Relaxed point defects in Ir2Si3Te3 (R-3)

Each is one defect in a periodic cell, named by the atoms that it adds and removes. Nearby atoms may have rearranged, and its site needn't be the most stable one. Unless it was free, the lattice is the bulk crystal's, which may come from another functional.

Ir in place of one Te atom (Ir17Si24Te23, charge -4, atomic moments summing to 0.6 μB), loosely relaxed in r2SCAN+rVV10:
64
Lattice="-6.2213 -10.7756 0 -12.4426 0 0 0 -7.1838 -10.2626" pbc="T T T"
Te -11.128 -12.657 -10.259
Te -4.07 -11.057 -10.256
Ir -14.847 -13.996 -10.138
Te -15.499 -17.072 -9.231
Te -8.396 -15.692 -9.209
Te -13.31 -10.242 -9.224
Ir -9.329 -9.057 -8.857
Ir -3.163 -8.912 -8.854
Ir -12.396 -14.402 -8.779
Ir -6.116 -14.34 -8.849
Si -16.506 -13.148 -8.647
Si -9.248 -11.383 -8.564
Si -5.233 -7.827 -8.576
Si -13.937 -12.772 -8.225
Si -17.572 -16.188 -7.815
Si -11.405 -9.03 -7.768
Si -2.041 -7.15 -7.806
Si -10.398 -14.382 -7.602
Si -7.243 -5.331 -7.614
Si -7.182 -13.701 -6.856
Si -3.232 -10.175 -6.867
Si -8.253 -8.449 -6.868
Ir -9.246 -12.618 -6.555
Ir -15.593 -12.479 -6.571
Ir -12.419 -7.184 -6.648
Ir -6.288 -7.202 -6.565
Te -11.608 -11.328 -6.262
Te -3.986 -5.87 -6.21
Te -9.276 -4.348 -6.207
Te -5.376 -12.79 -5.129
Te -8.371 -10.486 -5.148
Te -4.882 -9.042 -5.145
Te -13.735 -8.914 -5.137
Te -10.262 -7.459 -5.138
Te -13.257 -5.181 -5.132
Te -9.337 -13.606 -4.058
Te -14.588 -12.122 -4.115
Te -7.046 -6.635 -4.052
Ir -12.314 -10.737 -3.73
Ir -3.076 -5.457 -3.708
Ir -9.373 -5.333 -3.721
Ir -6.214 -10.786 -3.639
Si -10.352 -9.494 -3.446
Si -11.457 -4.272 -3.42
Si -15.305 -7.743 -3.325
Si -11.368 -12.59 -2.679
Si -5.152 -5.371 -2.659
Si -8.263 -3.547 -2.681
Si -16.58 -10.816 -2.488
Si -7.165 -8.962 -2.459
Si -1.026 -1.804 -2.474
Si -13.392 -10.064 -1.747
Si -9.399 -6.56 -1.707
Ir -15.466 -9.076 -1.465
Si -14.454 -5.158 -1.531
Ir -6.209 -3.579 -1.512
Ir -9.274 -8.896 -1.434
Ir -12.509 -3.65 -1.422
Te -5.177 -7.633 -1.06
Te -10.215 -2.291 -1.085
Te -3.057 -0.767 -1.079
Te -11.581 -9.19 -0.045
Te -7.516 -5.322 -0.004
Te -7.057 -1.57 -0.01

Si in place of one Ir atom (Ir15Si25Te24, charge -1), loosely relaxed in r2SCAN+rVV10:
64
Lattice="-6.2213 -10.7756 0 -12.4426 0 0 0 -7.1838 -10.2626" pbc="T T T"
Te -14.604 -14.077 -10.261
Te -11.119 -12.64 -10.255
Te -7.053 -8.765 -10.259
Te -15.523 -17.177 -9.173
Te -8.465 -15.643 -9.172
Te -13.324 -10.28 -9.163
Ir -12.447 -14.367 -8.762
Ir -6.136 -14.274 -8.838
Ir -9.293 -9.105 -8.833
Ir -3.242 -8.949 -8.84
Si -4.174 -13.045 -8.539
Si -9.208 -11.413 -8.537
Si -5.283 -7.868 -8.535
Si -12.442 -7.182 -8.207
Si -17.463 -16.035 -7.831
Si -11.367 -9.174 -7.822
Si -2.265 -7.107 -7.831
Si -10.385 -14.383 -7.6
Si -13.468 -12.573 -7.598
Si -7.262 -5.37 -7.597
Si -7.194 -13.718 -6.794
Si -3.196 -10.15 -6.791
Si -8.279 -8.467 -6.79
Ir -9.271 -12.628 -6.525
Ir -15.543 -12.491 -6.525
Ir -6.298 -7.208 -6.518
Te -11.584 -11.349 -6.162
Te -4.041 -5.831 -6.155
Te -9.27 -4.352 -6.163
Te -5.379 -12.784 -5.112
Te -8.378 -10.5 -5.114
Te -4.905 -9.041 -5.105
Te -13.751 -8.874 -5.136
Te -10.33 -7.467 -5.129
Te -13.245 -5.227 -5.125
Te -14.652 -12.074 -4.044
Te -7.107 -6.656 -4.031
Te -3.128 -2.827 -4.039
Ir -12.369 -10.747 -3.699
Ir -3.115 -5.46 -3.698
Ir -9.399 -5.34 -3.696
Ir -6.218 -10.776 -3.61
Si -10.391 -9.455 -3.423
Si -15.442 -7.822 -3.429
Si -11.502 -4.267 -3.422
Si -11.378 -12.593 -2.658
Si -5.212 -5.394 -2.655
Si -8.295 -3.554 -2.648
Si -16.604 -10.798 -2.443
Si -7.234 -8.99 -2.437
Si -1.047 -1.766 -2.436
Si -13.421 -10.09 -1.711
Si -9.441 -6.578 -1.709
Si -14.471 -4.88 -1.712
Ir -6.221 -3.587 -1.489
Ir -15.49 -9.024 -1.398
Ir -9.324 -8.901 -1.394
Ir -12.518 -3.618 -1.39
Te -5.356 -7.713 -1.06
Te -10.233 -2.274 -1.046
Te -3.085 -0.771 -1.049
Te -11.61 -9.191 -0.001
Te -7.55 -5.316 -0.008
Te -4.063 -3.881 -0.001

Si in place of one Ir atom (Ir15Si25Te24, charge -3), loosely relaxed in r2SCAN+rVV10:
64
Lattice="-6.2213 -10.7756 0 -12.4426 0 0 0 -7.1838 -10.2626" pbc="T T T"
Te -7.062 -8.758 -10.256
Te -14.609 -14.082 -10.248
Te -8.475 -15.654 -9.179
Te -13.34 -10.308 -9.192
Te -9.366 -6.373 -9.099
Ir -12.439 -14.36 -8.768
Ir -6.155 -14.264 -8.835
Ir -9.3 -9.109 -8.836
Ir -3.256 -8.958 -8.844
Si -4.168 -13.078 -8.52
Si -9.222 -11.415 -8.549
Si -5.283 -7.866 -8.529
Si -12.424 -7.122 -8.377
Si -11.393 -9.113 -7.834
Si -2.205 -7.134 -7.843
Si -10.391 -14.397 -7.592
Si -13.459 -12.554 -7.624
Si -7.249 -5.351 -7.566
Si -17.653 -15.981 -7.509
Si -7.196 -13.712 -6.805
Si -3.203 -10.139 -6.798
Si -8.288 -8.461 -6.799
Ir -9.277 -12.631 -6.534
Ir -15.519 -12.464 -6.524
Ir -6.298 -7.219 -6.515
Te -11.582 -11.324 -6.174
Te -4.049 -5.832 -6.137
Te -9.04 -4.282 -6.076
Te -13.163 -5.236 -5.253
Te -13.748 -8.872 -5.15
Te -10.324 -7.468 -5.18
Te -5.369 -12.802 -5.127
Te -8.376 -10.505 -5.123
Te -4.899 -9.04 -5.099
Te -3.113 -2.848 -4.053
Te -14.664 -12.044 -4.029
Te -7.108 -6.693 -4.011
Ir -12.369 -10.746 -3.696
Ir -3.141 -5.471 -3.691
Ir -9.39 -5.34 -3.681
Ir -6.215 -10.789 -3.61
Si -11.497 -4.281 -3.454
Si -10.39 -9.45 -3.442
Si -15.421 -7.814 -3.409
Si -11.371 -12.6 -2.667
Si -5.218 -5.396 -2.656
Si -8.302 -3.548 -2.643
Si -1.052 -1.788 -2.455
Si -16.606 -10.797 -2.433
Si -7.23 -9.002 -2.434
Si -13.426 -10.1 -1.698
Si -9.448 -6.584 -1.711
Si -14.477 -4.907 -1.73
Ir -6.23 -3.582 -1.497
Ir -15.489 -9.029 -1.382
Ir -9.331 -8.907 -1.405
Ir -12.521 -3.642 -1.416
Te -3.085 -0.784 -1.056
Te -5.362 -7.732 -1.036
Te -10.241 -2.277 -1.045
Te -11.613 -9.196 -0.003
Te -11.123 -5.465 -0.003
Te -7.561 -5.318 -0.028
Te -4.067 -3.906 -0.002

Si in place of one Ir atom (Ir15Si25Te24, charge -2, atomic moments summing to 0.5 μB), loosely relaxed in r2SCAN+rVV10:
64
Lattice="-6.2213 -10.7756 0 -12.4426 0 0 0 -7.1838 -10.2626" pbc="T T T"
Te -11.608 -16.376 -10.256
Te -11.116 -12.639 -10.251
Te -7.045 -8.761 -10.257
Te -15.515 -17.173 -9.177
Te -13.313 -10.272 -9.165
Te -8.458 -15.682 -9.133
Ir -12.451 -14.361 -8.771
Ir -6.137 -14.269 -8.842
Ir -9.285 -9.109 -8.827
Ir -3.238 -8.951 -8.836
Si -4.172 -13.05 -8.545
Si -9.214 -11.414 -8.53
Si -5.27 -7.854 -8.524
Si -12.451 -7.181 -8.332
Si -17.481 -16.048 -7.831
Si -11.371 -9.132 -7.799
Si -2.23 -7.178 -7.684
Si -10.386 -14.383 -7.602
Si -13.462 -12.571 -7.596
Si -7.268 -5.363 -7.599
Si -7.195 -13.729 -6.795
Si -3.183 -10.152 -6.796
Si -8.291 -8.467 -6.784
Ir -9.268 -12.633 -6.519
Ir -15.545 -12.493 -6.533
Ir -6.316 -7.206 -6.515
Te -9.272 -4.354 -6.167
Te -11.583 -11.369 -6.15
Te -4.105 -5.783 -6.133
Te -13.751 -8.825 -5.211
Te -5.378 -12.785 -5.117
Te -8.386 -10.499 -5.11
Te -4.902 -9.036 -5.113
Te -10.337 -7.468 -5.145
Te -13.241 -5.239 -5.148
Te -14.657 -12.054 -4.046
Te -7.115 -6.67 -4.019
Te -3.111 -2.822 -4.029
Ir -12.365 -10.756 -3.699
Ir -3.113 -5.456 -3.696
Ir -9.403 -5.347 -3.693
Ir -6.219 -10.773 -3.614
Si -10.398 -9.457 -3.418
Si -15.426 -7.816 -3.444
Si -11.506 -4.272 -3.428
Si -11.378 -12.595 -2.66
Si -5.211 -5.396 -2.655
Si -8.3 -3.55 -2.653
Si -16.602 -10.797 -2.448
Si -7.235 -8.995 -2.428
Si -1.045 -1.766 -2.437
Si -13.414 -10.084 -1.721
Si -9.436 -6.582 -1.703
Si -14.47 -4.876 -1.71
Ir -6.222 -3.59 -1.493
Ir -15.484 -9.02 -1.409
Ir -9.324 -8.906 -1.383
Ir -12.512 -3.62 -1.394
Te -5.354 -7.715 -1.06
Te -10.23 -2.269 -1.044
Te -3.082 -0.775 -1.04
Te -14.604 -6.891 -0.005
Te -7.559 -5.321 -0.01
Te -4.064 -3.883 -0.005

Te in place of one Ir atom (Ir15Si24Te25, charge +1), loosely relaxed in r2SCAN+rVV10:
64
Lattice="-6.2213 -10.7756 0 -12.4426 0 0 0 -7.1838 -10.2626" pbc="T T T"
Te -11.112 -12.645 -10.259
Te -15.452 -17.163 -9.183
Te -8.512 -15.586 -9.176
Te -13.348 -10.347 -9.163
Ir -12.448 -14.367 -8.759
Ir -6.137 -14.264 -8.839
Ir -9.285 -9.107 -8.825
Ir -3.249 -8.955 -8.829
Si -4.177 -13.015 -8.542
Si -9.183 -11.423 -8.538
Si -5.307 -7.884 -8.535
Te -12.438 -7.176 -8.369
Si -17.303 -15.879 -7.836
Si -11.316 -9.371 -7.802
Si -2.469 -7.049 -7.821
Si -10.4 -14.348 -7.598
Si -13.493 -12.603 -7.598
Si -7.224 -5.372 -7.594
Si -7.197 -13.706 -6.784
Si -3.209 -10.161 -6.775
Si -8.268 -8.468 -6.775
Ir -9.278 -12.617 -6.515
Ir -15.552 -12.505 -6.514
Ir -6.287 -7.206 -6.507
Te -11.599 -11.402 -6.128
Te -4.079 -5.792 -6.119
Te -9.219 -4.342 -6.126
Te -13.757 -8.885 -5.167
Te -5.386 -12.785 -5.102
Te -8.373 -10.499 -5.105
Te -4.909 -9.047 -5.097
Te -10.323 -7.477 -5.143
Te -13.247 -5.209 -5.146
Te -14.661 -12.075 -4.032
Te -7.107 -6.673 -4.015
Te -3.118 -2.819 -4.024
Ir -12.371 -10.75 -3.707
Ir -3.113 -5.457 -3.704
Ir -9.396 -5.344 -3.698
Ir -6.22 -10.778 -3.604
Si -10.39 -9.462 -3.428
Si -15.442 -7.819 -3.437
Si -11.496 -4.265 -3.422
Si -11.379 -12.595 -2.655
Si -5.212 -5.391 -2.656
Si -8.294 -3.555 -2.647
Si -16.607 -10.794 -2.437
Si -7.238 -8.998 -2.429
Si -1.039 -1.767 -2.426
Si -13.421 -10.076 -1.725
Si -9.45 -6.586 -1.716
Si -14.458 -4.886 -1.722
Ir -6.221 -3.589 -1.486
Ir -15.487 -9.018 -1.402
Ir -9.331 -8.904 -1.392
Ir -12.513 -3.625 -1.387
Te -5.355 -7.711 -1.065
Te -10.233 -2.274 -1.043
Te -3.085 -0.772 -1.046
Te -11.619 -9.195 -0.006
Te -14.604 -6.886 -0.005
Te -7.544 -5.315 -0.014
Te -4.066 -3.873 -0.008
Te -7.057 -1.587 -0.002

Te in place of one Ir atom (Ir15Si24Te25, charge +3), relaxed in r2SCAN+rVV10:
64
Lattice="-6.2213 -10.7756 0 -12.4426 0 0 0 -7.1838 -10.2626" pbc="T T T"
Te -15.53 -17.202 -9.22
Te -8.45 -15.625 -9.222
Te -13.352 -10.283 -9.213
Ir -6.14 -14.296 -8.867
Ir -9.31 -9.093 -8.864
Ir -3.216 -8.941 -8.865
Ir -12.446 -14.369 -8.793
Si -4.164 -13.039 -8.575
Si -9.209 -11.427 -8.572
Si -5.294 -7.857 -8.575
Si -17.31 -15.906 -7.89
Si -11.342 -9.38 -7.896
Si -2.457 -7.039 -7.882
Si -10.396 -14.361 -7.627
Si -13.481 -12.6 -7.628
Si -7.239 -5.371 -7.626
Te -12.436 -7.195 -6.937
Si -7.187 -13.65 -6.844
Si -3.266 -10.18 -6.848
Si -8.225 -8.506 -6.846
Ir -15.548 -12.496 -6.553
Ir -9.277 -12.62 -6.548
Ir -6.294 -7.207 -6.547
Te -11.595 -11.376 -6.189
Te -4.062 -5.809 -6.174
Te -9.238 -4.34 -6.184
Te -5.369 -12.765 -5.145
Te -8.374 -10.516 -5.141
Te -4.925 -9.036 -5.138
Te -13.877 -9.022 -5.048
Te -10.146 -7.492 -5.035
Te -13.308 -5.042 -5.039
Te -9.367 -13.585 -4.054
Te -14.659 -12.09 -4.065
Te -7.081 -6.652 -4.048
Ir -12.363 -10.763 -3.721
Ir -3.133 -5.455 -3.717
Ir -9.384 -5.324 -3.717
Ir -6.22 -10.774 -3.647
Si -10.375 -9.531 -3.413
Si -15.498 -7.796 -3.413
Si -11.451 -4.219 -3.413
Si -11.391 -12.606 -2.665
Si -5.217 -5.378 -2.66
Si -8.277 -3.559 -2.653
Si -16.61 -10.797 -2.471
Si -7.227 -8.997 -2.461
Si -1.042 -1.76 -2.463
Si -13.42 -10.112 -1.714
Si -9.417 -6.564 -1.706
Si -14.488 -4.869 -1.712
Ir -6.22 -3.588 -1.487
Ir -15.495 -9.029 -1.414
Ir -9.315 -8.905 -1.412
Ir -12.516 -3.612 -1.409
Te -5.357 -7.713 -1.093
Te -10.228 -2.269 -1.082
Te -3.082 -0.775 -1.087
Te -11.606 -9.194 -0.028
Te -14.605 -6.899 -0.029
Te -11.12 -5.452 -0.02
Te -7.535 -5.32 -0.019
Te -4.064 -3.865 -0.015
Te -7.062 -1.589 -0.011

Te in place of one Ir atom (Ir15Si24Te25, charge -1, atomic moments summing to 1.2 μB), loosely relaxed in r2SCAN+rVV10:
64
Lattice="-6.2213 -10.7756 0 -12.4426 0 0 0 -7.1838 -10.2626" pbc="T T T"
Te -11.114 -12.648 -10.257
Te -15.47 -17.139 -9.137
Te -8.527 -15.606 -9.139
Te -13.329 -10.356 -9.137
Ir -12.447 -14.365 -8.761
Ir -6.138 -14.251 -8.827
Ir -9.284 -9.11 -8.82
Ir -3.256 -8.957 -8.828
Te -12.449 -7.175 -8.734
Si -4.165 -13.045 -8.533
Si -9.212 -11.418 -8.531
Si -5.287 -7.862 -8.529
Si -17.449 -15.954 -7.697
Si -11.329 -9.23 -7.712
Si -2.344 -7.123 -7.71
Si -10.408 -14.364 -7.584
Si -13.474 -12.599 -7.589
Si -7.236 -5.358 -7.579
Si -7.193 -13.691 -6.797
Si -3.222 -10.163 -6.798
Si -8.262 -8.477 -6.793
Ir -9.27 -12.627 -6.511
Ir -15.541 -12.49 -6.512
Ir -6.3 -7.211 -6.508
Te -11.606 -11.45 -6.119
Te -4.129 -5.756 -6.103
Te -9.143 -4.312 -6.102
Te -13.768 -8.866 -5.234
Te -10.321 -7.478 -5.212
Te -13.23 -5.217 -5.22
Te -5.378 -12.787 -5.105
Te -8.377 -10.5 -5.107
Te -4.905 -9.041 -5.1
Te -14.669 -12.049 -4.025
Te -7.112 -6.688 -4.008
Te -3.096 -2.824 -4.022
Ir -12.367 -10.751 -3.705
Ir -3.113 -5.462 -3.701
Ir -9.392 -5.341 -3.695
Ir -6.219 -10.777 -3.6
Si -10.395 -9.454 -3.44
Si -15.427 -7.819 -3.443
Si -11.5 -4.278 -3.438
Si -11.375 -12.594 -2.658
Si -5.207 -5.395 -2.649
Si -8.298 -3.55 -2.643
Si -16.603 -10.793 -2.432
Si -7.238 -8.995 -2.423
Si -1.043 -1.775 -2.43
Si -13.415 -10.083 -1.716
Si -9.447 -6.581 -1.711
Si -14.465 -4.89 -1.716
Ir -6.22 -3.587 -1.491
Ir -15.479 -9.015 -1.399
Ir -9.336 -8.902 -1.393
Ir -12.514 -3.633 -1.393
Te -5.354 -7.714 -1.05
Te -10.234 -2.274 -1.037
Te -3.087 -0.775 -1.042
Te -11.619 -9.192 -0.002
Te -14.6 -6.887 0.001
Te -7.555 -5.316 -0.016
Te -4.06 -3.887 -0.009
Te -7.056 -1.578 0

Te in place of one Ir atom (Ir15Si24Te25, charge -3), relaxed in r2SCAN+rVV10:
64
Lattice="-6.2213 -10.7756 0 -12.4426 0 0 0 -7.1838 -10.2626" pbc="T T T"
Te -11.115 -12.65 -10.259
Te -7.051 -8.761 -10.258
Te -15.477 -17.125 -9.12
Te -8.537 -15.622 -9.122
Te -13.314 -10.358 -9.125
Te -12.458 -7.169 -8.902
Ir -12.445 -14.363 -8.772
Ir -6.14 -14.249 -8.822
Ir -9.287 -9.11 -8.821
Ir -3.258 -8.958 -8.832
Si -4.16 -13.069 -8.521
Si -9.233 -11.413 -8.525
Si -5.273 -7.848 -8.519
Si -11.34 -9.141 -7.666
Si -17.521 -16.001 -7.629
Si -10.418 -14.374 -7.575
Si -13.459 -12.595 -7.589
Si -2.268 -7.172 -7.64
Si -7.239 -5.345 -7.566
Si -7.188 -13.692 -6.804
Si -3.225 -10.161 -6.812
Si -8.27 -8.479 -6.801
Ir -9.263 -12.638 -6.512
Ir -15.529 -12.478 -6.514
Ir -6.316 -7.218 -6.509
Te -11.612 -11.485 -6.11
Te -4.186 -5.707 -6.078
Te -9.061 -4.289 -6.071
Te -13.77 -8.851 -5.28
Te -10.32 -7.472 -5.261
Te -13.225 -5.225 -5.249
Te -5.37 -12.791 -5.111
Te -8.379 -10.502 -5.112
Te -4.904 -9.038 -5.105
Te -14.672 -12.024 -4.02
Te -7.124 -6.701 -3.999
Te -3.082 -2.83 -4.021
Ir -12.36 -10.76 -3.696
Ir -3.118 -5.463 -3.689
Ir -9.392 -5.338 -3.683
Ir -6.219 -10.779 -3.598
Si -10.399 -9.447 -3.453
Si -15.41 -7.818 -3.456
Si -11.508 -4.289 -3.45
Si -11.368 -12.597 -2.66
Si -5.207 -5.399 -2.642
Si -8.304 -3.544 -2.639
Si -16.597 -10.793 -2.434
Si -7.238 -8.994 -2.422
Si -1.048 -1.782 -2.435
Si -13.41 -10.09 -1.714
Si -9.45 -6.58 -1.709
Si -14.473 -4.891 -1.71
Ir -6.22 -3.586 -1.5
Ir -15.471 -9.012 -1.407
Ir -9.34 -8.901 -1.4
Ir -12.517 -3.638 -1.397
Te -5.354 -7.719 -1.042
Te -10.236 -2.275 -1.036
Te -3.089 -0.776 -1.043
Te -11.616 -9.193 -0.003
Te -14.601 -6.889 0.001
Te -7.562 -5.314 -0.02
Te -4.065 -3.903 -0.006

Te in place of one Ir atom (Ir15Si24Te25, charge -5), loosely relaxed in r2SCAN+rVV10:
64
Lattice="-6.2213 -10.7756 0 -12.4426 0 0 0 -7.1838 -10.2626" pbc="T T T"
Te -11.616 -16.375 -10.23
Te -14.599 -14.074 -10.226
Te -11.12 -12.655 -10.224
Te -7.581 -12.48 -10.23
Te -4.08 -11.105 -10.23
Te -7.022 -8.76 -10.21
Te -12.454 -7.192 -10.062
Te -15.481 -17.125 -9.116
Te -8.531 -15.633 -9.103
Te -13.302 -10.359 -9.102
Ir -6.167 -14.303 -8.81
Ir -9.312 -9.052 -8.811
Ir -3.19 -8.977 -8.832
Ir -12.447 -14.369 -8.718
Si -4.18 -13.119 -8.486
Si -9.281 -11.363 -8.469
Si -5.203 -7.84 -8.475
Si -1.752 -7.277 -7.955
Si -11.51 -8.697 -7.922
Si -11.523 -5.515 -7.828
Si -10.406 -14.41 -7.518
Si -13.437 -12.589 -7.516
Si -7.269 -5.351 -7.531
Si -7.203 -13.743 -6.769
Si -3.175 -10.143 -6.782
Si -8.307 -8.453 -6.769
Ir -9.265 -12.642 -6.489
Ir -15.54 -12.483 -6.495
Ir -6.317 -7.213 -6.49
Te -11.595 -11.351 -6.141
Te -4.062 -5.811 -6.115
Te -9.249 -4.354 -6.137
Te -5.384 -12.793 -5.092
Te -8.389 -10.497 -5.094
Te -4.892 -9.029 -5.095
Te -13.733 -8.862 -5.115
Te -10.358 -7.447 -5.108
Te -13.244 -5.261 -5.114
Te -14.664 -12.06 -4.013
Te -7.113 -6.667 -4.001
Te -3.118 -2.827 -4.004
Ir -12.378 -10.753 -3.659
Ir -3.115 -5.459 -3.651
Ir -9.4 -5.341 -3.66
Ir -6.218 -10.765 -3.609
Si -10.406 -9.451 -3.409
Si -15.426 -7.82 -3.414
Si -11.511 -4.279 -3.411
Si -11.387 -12.613 -2.655
Si -5.215 -5.394 -2.627
Si -8.299 -3.551 -2.626
Si -16.62 -10.803 -2.383
Si -7.221 -8.995 -2.378
Si -0.996 -1.69 -2.285
Si -13.421 -10.107 -1.673
Si -9.432 -6.573 -1.677
Si -14.48 -4.868 -1.676
Ir -6.229 -3.593 -1.475
Ir -15.476 -9.013 -1.376
Ir -9.345 -8.897 -1.38
Ir -12.506 -3.642 -1.365
Te -5.355 -7.67 -1.038
Te -10.189 -2.304 -1.031
Te -3.144 -0.799 -1.042

Te in place of one Ir atom (Ir15Si24Te25, charge +2, atomic moments summing to 0.7 μB), relaxed in r2SCAN+rVV10:
64
Lattice="-6.2213 -10.7756 0 -12.4426 0 0 0 -7.1838 -10.2626" pbc="T T T"
Te -15.525 -17.205 -9.217
Te -8.453 -15.616 -9.215
Te -13.356 -10.282 -9.21
Ir -6.136 -14.284 -8.866
Ir -9.301 -9.099 -8.865
Ir -3.231 -8.946 -8.867
Ir -12.447 -14.365 -8.79
Si -4.163 -13.039 -8.573
Si -9.208 -11.426 -8.572
Si -5.294 -7.856 -8.574
Si -17.319 -15.906 -7.887
Si -11.337 -9.37 -7.896
Si -2.452 -7.05 -7.883
Si -10.396 -14.36 -7.628
Si -13.48 -12.596 -7.628
Si -7.24 -5.371 -7.629
Te -12.439 -7.193 -6.963
Si -7.188 -13.657 -6.836
Si -3.26 -10.175 -6.837
Si -8.228 -8.505 -6.837
Ir -15.547 -12.496 -6.55
Ir -9.276 -12.619 -6.549
Ir -6.293 -7.206 -6.548
Te -11.595 -11.374 -6.189
Te -4.064 -5.805 -6.176
Te -9.234 -4.342 -6.185
Te -5.365 -12.766 -5.142
Te -8.373 -10.519 -5.141
Te -13.893 -9.028 -5.056
Te -4.932 -9.033 -5.139
Te -10.129 -7.505 -5.043
Te -13.303 -5.035 -5.044
Te -9.37 -13.585 -4.054
Te -14.658 -12.098 -4.057
Te -7.081 -6.65 -4.047
Ir -12.365 -10.768 -3.718
Ir -3.132 -5.452 -3.715
Ir -9.381 -5.325 -3.714
Ir -6.219 -10.774 -3.643
Si -10.379 -9.525 -3.413
Si -15.492 -7.796 -3.417
Si -11.452 -4.228 -3.412
Si -11.388 -12.607 -2.667
Si -5.217 -5.382 -2.66
Si -8.28 -3.557 -2.652
Si -16.605 -10.794 -2.471
Si -7.231 -8.994 -2.46
Si -1.04 -1.764 -2.461
Si -13.423 -10.106 -1.718
Si -9.424 -6.572 -1.714
Si -14.482 -4.87 -1.717
Ir -6.22 -3.587 -1.486
Ir -15.497 -9.022 -1.412
Ir -9.318 -8.911 -1.408
Ir -12.511 -3.612 -1.405
Te -5.358 -7.71 -1.09
Te -10.228 -2.267 -1.079
Te -3.081 -0.777 -1.083
Te -11.611 -9.19 -0.03
Te -14.602 -6.894 -0.028
Te -11.117 -5.457 -0.019
Te -7.544 -5.32 -0.026
Te -4.062 -3.878 -0.023
Te -7.058 -1.582 -0.015

Te in place of one Ir atom (Ir15Si24Te25, charge -2, atomic moments summing to 0.6 μB), loosely relaxed in r2SCAN+rVV10:
64
Lattice="-6.2213 -10.7756 0 -12.4426 0 0 0 -7.1838 -10.2626" pbc="T T T"
Te -14.605 -14.073 -10.259
Te -11.116 -12.652 -10.261
Te -7.057 -8.761 -10.258
Te -15.496 -17.128 -9.106
Te -8.541 -15.596 -9.143
Te -13.328 -10.364 -9.14
Ir -12.446 -14.363 -8.767
Ir -6.142 -14.238 -8.831
Ir -9.289 -9.11 -8.822
Ir -3.251 -8.951 -8.821
Te -12.454 -7.151 -8.822
Si -4.16 -13.059 -8.523
Si -9.223 -11.416 -8.534
Si -5.28 -7.856 -8.523
Si -11.345 -9.194 -7.721
Si -2.301 -7.11 -7.705
Si -17.521 -15.951 -7.61
Si -10.417 -14.366 -7.579
Si -13.469 -12.593 -7.597
Si -7.238 -5.346 -7.562
Si -7.191 -13.679 -6.811
Si -3.221 -10.156 -6.797
Si -8.267 -8.476 -6.796
Ir -9.269 -12.63 -6.516
Ir -15.531 -12.476 -6.512
Ir -6.304 -7.216 -6.506
Te -11.606 -11.453 -6.121
Te -4.144 -5.743 -6.09
Te -9.057 -4.287 -6.073
Te -13.212 -5.236 -5.287
Te -13.765 -8.883 -5.219
Te -10.315 -7.49 -5.22
Te -5.373 -12.795 -5.109
Te -8.375 -10.504 -5.111
Te -4.903 -9.039 -5.099
Te -14.671 -12.042 -4.015
Te -7.113 -6.695 -4.002
Te -3.086 -2.833 -4.029
Ir -12.366 -10.759 -3.696
Ir -3.119 -5.468 -3.7
Ir -9.394 -5.346 -3.689
Ir -6.217 -10.781 -3.6
Si -11.504 -4.293 -3.456
Si -10.392 -9.459 -3.444
Si -15.417 -7.821 -3.437
Si -11.368 -12.601 -2.658
Si -5.204 -5.396 -2.647
Si -8.303 -3.554 -2.638
Si -16.598 -10.795 -2.432
Si -7.237 -8.997 -2.423
Si -1.046 -1.781 -2.437
Si -13.419 -10.094 -1.707
Si -9.451 -6.584 -1.712
Si -14.471 -4.899 -1.72
Ir -6.22 -3.588 -1.493
Ir -15.48 -9.017 -1.392
Ir -9.338 -8.905 -1.397
Ir -12.517 -3.642 -1.405
Te -5.356 -7.716 -1.044
Te -10.237 -2.277 -1.039
Te -3.086 -0.777 -1.043
Te -11.619 -9.196 -0.003
Te -7.563 -5.314 -0.024
Te -4.059 -3.888 -0.002

Te in place of one Ir atom (Ir15Si24Te25, charge -4, atomic moments summing to 0.6 μB), loosely relaxed in r2SCAN+rVV10:
64
Lattice="-6.2213 -10.7756 0 -12.4426 0 0 0 -7.1838 -10.2626" pbc="T T T"
Te -11.608 -16.383 -10.218
Te -14.596 -14.072 -10.224
Te -11.121 -12.649 -10.221
Te -7.588 -12.477 -10.22
Te -4.086 -11.095 -10.22
Te -7.044 -8.773 -10.194
Te -12.444 -7.182 -10.072
Te -15.468 -17.112 -9.119
Te -8.499 -15.647 -9.085
Te -13.323 -10.368 -9.113
Ir -6.156 -14.281 -8.814
Ir -9.337 -9.026 -8.8
Ir -3.187 -8.99 -8.827
Ir -12.441 -14.37 -8.716
Si -4.171 -13.106 -8.479
Si -9.29 -11.35 -8.467
Si -5.213 -7.859 -8.467
Si -11.568 -8.668 -8.006
Si -1.721 -7.3 -8.026
Si -17.678 -16.232 -7.822
Si -10.405 -14.409 -7.505
Si -13.428 -12.599 -7.497
Si -7.26 -5.351 -7.526
Si -7.202 -13.721 -6.777
Si -3.174 -10.148 -6.765
Si -8.312 -8.449 -6.764
Ir -9.269 -12.631 -6.488
Ir -15.533 -12.489 -6.484
Ir -6.316 -7.216 -6.485
Te -11.596 -11.339 -6.131
Te -4.055 -5.822 -6.114
Te -9.248 -4.357 -6.135
Te -5.384 -12.795 -5.092
Te -8.393 -10.492 -5.089
Te -4.893 -9.028 -5.091
Te -13.752 -8.889 -5.091
Te -10.39 -7.46 -5.115
Te -13.245 -5.263 -5.143
Te -14.66 -12.075 -4.004
Te -7.112 -6.665 -4.001
Te -3.116 -2.826 -4.007
Ir -3.116 -5.457 -3.656
Ir -9.41 -5.355 -3.663
Ir -12.381 -10.761 -3.644
Ir -6.216 -10.766 -3.614
Si -10.41 -9.453 -3.395
Si -15.434 -7.817 -3.41
Si -11.513 -4.284 -3.415
Si -11.39 -12.621 -2.646
Si -5.215 -5.388 -2.631
Si -8.303 -3.567 -2.623
Si -16.605 -10.8 -2.407
Si -7.219 -8.988 -2.389
Si -1.004 -1.704 -2.314
Si -13.424 -10.103 -1.663
Si -9.433 -6.579 -1.668
Si -14.475 -4.875 -1.683
Ir -6.234 -3.597 -1.463
Ir -15.478 -9.011 -1.375
Ir -9.333 -8.906 -1.364
Ir -12.508 -3.641 -1.37
Te -5.352 -7.663 -1.04
Te -10.194 -2.3 -1.037
Te -3.135 -0.807 -1.038
